Monoclinic HfRuIBr5 from first principles

This crystal was derived from HfRuI6 (P-31m; itself a constructed crystal) by replacing 83.3% of the I by Br in an ordered pattern.

Method
VASP relaxed the cell in HSE06+D3, with PBE PAW potentials (Br, Ru_pv, I_GW, Hf_pv), a 450 eV cutoff, Gaussian smearing of 0.02 eV, 25% exact exchange screened at 0.2 1/Å, and energies, forces and stresses corrected to twice the k-points along each axis by r2SCAN's change. A copy was also relaxed with r2SCAN+D3(BJ) (our DFT code) and the machine-learned potential PET-MAD-S 1.6+D3(BJ).

Computing times, on virtual CPUs of a shared AMD EPYC server
Method | k-points | One run
HSE06+D3 (VASP) | 2×2×2 | not given
r2SCAN+D3(BJ) (our DFT code) | 4×4×4 | 81 s on 1 CPU
TPSSh (VASP) | 3×3×2 | not given
HSE06+BSE (VASP) | 5×5×5 | not given
PET-MAD-S 1.6+D3(BJ) | n/a | under 1 s on 1 CPU
One run is the wall time to compute the 8-atom cell from scratch, at fixed geometry with those k-points, plus any analysis of its bands, orbitals and charges, which differs between methods. Semilocal runs correct the energies, forces and stresses of HSE06+D3 (VASP) for a coarse k-mesh, and a single run's time leaves them out. The time of a method with +BSE in its name includes its semilocal bands and screening, but not the run whose gap it borrows.

Spin-orbit coupling is left out of the properties listed below, though the crystal holds I. The formation energy's elemental references include the Br2 molecule and the I2 molecule. HSE06+D3 (VASP): In tests on layered crystals, this functional mostly had a layer's own lattice within 1%, but put the layers 2 to 3% too far apart. The HSE06+D3 k-mesh is coarse, which can put its gap about 0.1 eV off.

Structure
The crystal is monoclinic, Cm (No. 8), with a = 7.060 Å, b = 11.814 Å, c = 6.125 Å, β = 91.1°. Its sites are Ru 2a (0.001, 0, 0.503); Br 4b (0.146, 0.1503, 0.262), 4b (0.361, 0.3457, 0.738), 2a (0.300, 0, 0.747); I 2a (0.681, 0, 0.258); Hf 2a (0.004, 0, 0.993).

Properties
Property | HSE06+D3 | r2SCAN+D3(BJ) | PET-MAD-S 1.6+D3(BJ)
Band gap (eV) | 2.91 | 1.68 | n/a
Formation energy (eV/atom) | n/a | −1.265 | −1.284
Volume per atom (Å³) | 31.92 | 30.28 | 29.62
Bulk modulus (GPa) | n/a | n/a | 17
Shear modulus (GPa) | n/a | n/a | 11

In HSE06+D3 the valence edge is mainly Ru d. Excitons were added by the Bethe-Salpeter equation (HSE06+BSE, in VASP), on r2SCAN bands moved rigidly to the gap of HSE06+D3. In tests, such excitons' binding energies lay 10 to 90% above those of published calculations. The ions are held still. In a polar crystal their screening weakens the real binding, at times severalfold if it is well under 1 eV. HSE06's gap is often 1 to 3 eV too narrow in a wide-gap crystal, and about 1 eV in a thin film, which puts the excitons too low by as much, and an index up to 15% too high. In HSE06+BSE, the lowest direct exciton's binding energy is 1.98 eV and the lowest bright exciton's energy is 2.33 eV. The binding energy counts from the smallest direct gap, and that exciton is dark or weak.

Stability
At 0 K, HSE06+D3 finds no imaginary vibration at the zone centre.